Relaxed structures from a DFT study of these cases:
- Rh (Fm-3m)
- pseudomorphic Rh on TiN(111), with a full layer of O in the places of the next N

They can include metastable forms and reference structures, such as a clean host or a free molecule. Learned potentials proposed many of the starting structures, and made any amorphous part.

Whole layers (N3O2RhTi4, net moment 1.5 μB), relaxed in r2SCAN+rVV10 with the first 4 atoms held:
10
Lattice="2.5869 -1.4935 0 0 2.9871 0 0 0 31.2" pbc="T T F"
O 0 0 2
Ti 1.725 0 2.95
N 0.862 1.494 4.17
Ti 0 0 5.389
N 1.725 0 6.609
Ti 0.862 1.494 7.819
N 0 0 9.053
Ti 1.725 0 10.273
O 0.862 1.494 11.273
Rh 1.725 0 13.091

Whole layers (N3O2RhTi4), relaxed in r2SCAN+rVV10 with the first 4 atoms held:
10
Lattice="2.5869 -1.4935 0 0 2.9871 0 0 0 31.2" pbc="T T F"
O 0 0 2
Ti 1.725 0 2.95
N 0.862 1.494 4.17
Ti 0 0 5.389
N 1.725 0 6.614
Ti 0.862 1.494 7.843
N 0 0 9.054
Ti 1.725 0 10.248
O 0.863 1.494 11.3
Rh 0.865 1.495 13.273

Whole layers (N3O2RhTi4), relaxed in PBEsol with the first 4 atoms held:
10
Lattice="2.5869 -1.4935 0 0 2.9871 0 0 0 31.2" pbc="T T F"
O 0 0 2
Ti 1.725 0 2.95
N 0.862 1.494 4.17
Ti 0 0 5.389
N 1.725 0 6.602
Ti 0.862 1.494 7.821
N 0 0 9.02
Ti 1.724 0 10.204
O 0.862 1.494 11.256
Rh 0.863 1.492 13.21

Whole layers (N3O2RhTi4), relaxed in rev-vdW-DF2 with the first 4 atoms held:
10
Lattice="2.5869 -1.4935 0 0 2.9871 0 0 0 31.2" pbc="T T F"
O 0 0 2
Ti 1.725 0 2.95
N 0.862 1.494 4.17
Ti 0 0 5.389
N 1.724 0 6.62
Ti 0.862 1.494 7.85
N 2.587 -1.493 9.062
Ti 1.724 0.001 10.26
O 0.862 1.494 11.328
Rh 0.862 1.494 13.313

Whole layers (N3O2RhTi4), relaxed in RPBE with the first 4 atoms held:
10
Lattice="2.5869 -1.4935 0 0 2.9871 0 0 0 31.2" pbc="T T F"
O 0 0 2
Ti 1.725 0 2.95
N 0.862 1.494 4.17
Ti 0 0 5.389
N 1.724 0 6.65
Ti 0.862 1.494 7.901
N 2.587 -1.493 9.131
Ti 1.724 0.001 10.344
O 0.862 1.494 11.444
Rh 0.863 1.492 13.46

Whole layers (N3O2Rh2Ti4, net moment 3.1 μB), relaxed in r2SCAN+rVV10 with the first 4 atoms held:
11
Lattice="2.5869 -1.4935 0 0 2.9871 0 0 0 31.2" pbc="T T F"
O 0 0 2
Ti 1.725 0 2.95
N 0.862 1.494 4.17
Ti 0 0 5.389
N 1.725 0 6.61
Ti 0.862 1.494 7.829
N 0 0 9.059
Ti 1.725 0 10.256
O 0.863 1.494 11.283
Rh 0.864 1.496 13.454
Rh 1.726 0.003 15.399

Whole layers (N3O2Rh2Ti4, net moment 3.2 μB), relaxed in r2SCAN+rVV10 with the first 4 atoms held:
11
Lattice="2.5869 -1.4935 0 0 2.9871 0 0 0 31.2" pbc="T T F"
O 0 0 2
Ti 1.725 0 2.95
N 0.862 1.494 4.17
Ti 0 0 5.389
N 1.724 0 6.609
Ti 0.862 1.494 7.828
N 2.587 -1.493 9.058
Ti 1.724 0.001 10.256
O 0.862 1.494 11.283
Rh 0.861 1.497 13.451
Rh 2.585 -1.49 15.398

Whole layers (N3O2Rh2Ti4, net moment 3.2 μB), relaxed in r2SCAN+rVV10 with the first 4 atoms held:
11
Lattice="2.5869 -1.4935 0 0 2.9871 0 0 0 31.2" pbc="T T F"
O 0 0 2
Ti 1.725 0 2.95
N 0.862 1.494 4.17
Ti 0 0 5.389
N 1.724 0 6.61
Ti 0.862 1.494 7.829
N 0 0 9.057
Ti 1.723 0.003 10.258
O 0.866 1.488 11.295
Rh 2.05 -0.563 13.388
Rh 0.335 2.407 15.33

Whole layers (N3O2Rh2Ti4, net moment 1.3 μB), relaxed in PBEsol with the first 4 atoms held:
11
Lattice="2.5869 -1.4935 0 0 2.9871 0 0 0 31.2" pbc="T T F"
O 0 0 2
Ti 1.725 0 2.95
N 0.862 1.494 4.17
Ti 0 0 5.389
N 1.725 0 6.598
Ti 0.862 1.494 7.813
N 0 0 9.023
Ti 1.725 0 10.2
O 0.862 1.494 11.253
Rh 0.862 1.494 13.332
Rh 2.587 -1.493 15.202

Whole layers (N3O2Rh2Ti4, net moment 1.6 μB), relaxed in rev-vdW-DF2 with the first 4 atoms held:
11
Lattice="2.5869 -1.4935 0 0 2.9871 0 0 0 31.2" pbc="T T F"
O 0 0 2
Ti 1.725 0 2.95
N 0.862 1.494 4.17
Ti 0 0 5.389
N 1.724 0 6.616
Ti 0.862 1.494 7.843
N 2.586 -1.493 9.066
Ti 1.723 0 10.258
O 0.861 1.494 11.322
Rh 0.859 1.495 13.437
Rh 2.583 1.495 15.354

Whole layers (N3O2Rh2Ti4, net moment 2.6 μB), relaxed in RPBE with the first 4 atoms held:
11
Lattice="2.5869 -1.4935 0 0 2.9871 0 0 0 31.2" pbc="T T F"
O 0 0 2
Ti 1.725 0 2.95
N 0.862 1.494 4.17
Ti 0 0 5.389
N 1.724 0 6.645
Ti 0.862 1.494 7.89
N 2.586 -1.493 9.135
Ti 1.724 0 10.35
O 0.862 1.494 11.426
Rh 0.858 1.494 13.634
Rh 2.583 1.494 15.626

Whole layers (N3O2Rh3Ti4, net moment 1.8 μB), relaxed in r2SCAN+rVV10 with the first 4 atoms held:
12
Lattice="2.5869 -1.4935 0 0 2.9871 0 0 0 31.2" pbc="T T F"
O 0 0 2
Ti 1.725 0 2.95
N 0.862 1.494 4.17
Ti 0 0 5.389
N 1.725 0 6.612
Ti 0.863 1.494 7.832
N 0.001 0 9.055
Ti 1.726 0 10.251
O 0.864 1.494 11.288
Rh 0.867 1.494 13.384
Rh 0.006 0 15.349
Rh 1.73 0 17.292

Whole layers (N3O2Rh3Ti4, net moment 3.9 μB), relaxed in r2SCAN+rVV10 with the first 4 atoms held:
12
Lattice="2.5869 -1.4935 0 0 2.9871 0 0 0 31.2" pbc="T T F"
O 0 0 2
Ti 1.725 0 2.95
N 0.862 1.494 4.17
Ti 0 0 5.389
N 1.724 0.001 6.61
Ti 0.861 1.496 7.828
N 2.585 -1.49 9.055
Ti 1.722 0.004 10.255
O 0.86 1.498 11.283
Rh 0.854 1.509 13.429
Rh 2.578 -1.477 15.407
Rh 0.853 1.511 17.369

Whole layers (N3O2Rh3Ti4, net moment 1.9 μB), relaxed in r2SCAN+rVV10 with the first 4 atoms held:
12
Lattice="2.5869 -1.4935 0 0 2.9871 0 0 0 31.2" pbc="T T F"
O 0 0 2
Ti 1.725 0 2.95
N 0.862 1.494 4.17
Ti 0 0 5.389
N 1.724 0 6.612
Ti 0.862 1.493 7.834
N 2.587 1.493 9.059
Ti 1.724 0 10.251
O 0.862 1.493 11.292
Rh 0.862 1.494 13.393
Rh 1.724 0 15.358
Rh 0.001 0.001 17.299

Whole layers (N3O2Rh3Ti4, net moment 3.9 μB), relaxed in r2SCAN+rVV10 with the first 4 atoms held:
12
Lattice="2.5869 -1.4935 0 0 2.9871 0 0 0 31.2" pbc="T T F"
O 0 0 2
Ti 1.725 0 2.95
N 0.862 1.494 4.17
Ti 0 0 5.389
N 1.724 0 6.611
Ti 0.862 1.493 7.829
N 0 0 9.059
Ti 1.725 0 10.256
O 0.862 1.494 11.285
Rh 0.861 1.493 13.43
Rh 1.724 0.001 15.404
Rh 0.861 1.494 17.368

Whole layers (N3O2Rh3Ti4, net moment 1.4 μB), relaxed in PBEsol with the first 4 atoms held:
12
Lattice="2.5869 -1.4935 0 0 2.9871 0 0 0 31.2" pbc="T T F"
O 0 0 2
Ti 1.725 0 2.95
N 0.862 1.494 4.17
Ti 0 0 5.389
N 1.724 0 6.6
Ti 0.862 1.494 7.818
N 0 0 9.022
Ti 1.725 0 10.198
O 0.862 1.494 11.261
Rh 0.862 1.493 13.303
Rh 2.586 1.493 15.226
Rh 0.862 1.493 17.135

Whole layers (N3O2Rh3Ti4, net moment 1.4 μB), relaxed in rev-vdW-DF2 with the first 4 atoms held:
12
Lattice="2.5869 -1.4935 0 0 2.9871 0 0 0 31.2" pbc="T T F"
O 0 0 2
Ti 1.725 0 2.95
N 0.862 1.494 4.17
Ti 0 0 5.389
N 1.724 0 6.617
Ti 0.862 1.494 7.847
N 0 0 9.063
Ti 1.724 0 10.255
O 0.862 1.494 11.328
Rh 0.861 1.493 13.401
Rh 2.586 1.493 15.36
Rh 0.862 1.493 17.308

Whole layers (N3O2Rh3Ti4, net moment 2.9 μB), relaxed in RPBE with the first 4 atoms held:
12
Lattice="2.5869 -1.4935 0 0 2.9871 0 0 0 31.2" pbc="T T F"
O 0 0 2
Ti 1.725 0 2.95
N 0.862 1.494 4.17
Ti 0 0 5.389
N 1.725 0 6.647
Ti 0.862 1.494 7.892
N 0 0 9.134
Ti 1.725 0 10.348
O 0.862 1.494 11.432
Rh 0.863 1.494 13.604
Rh 0.001 0 15.621
Rh 0.863 1.494 17.63
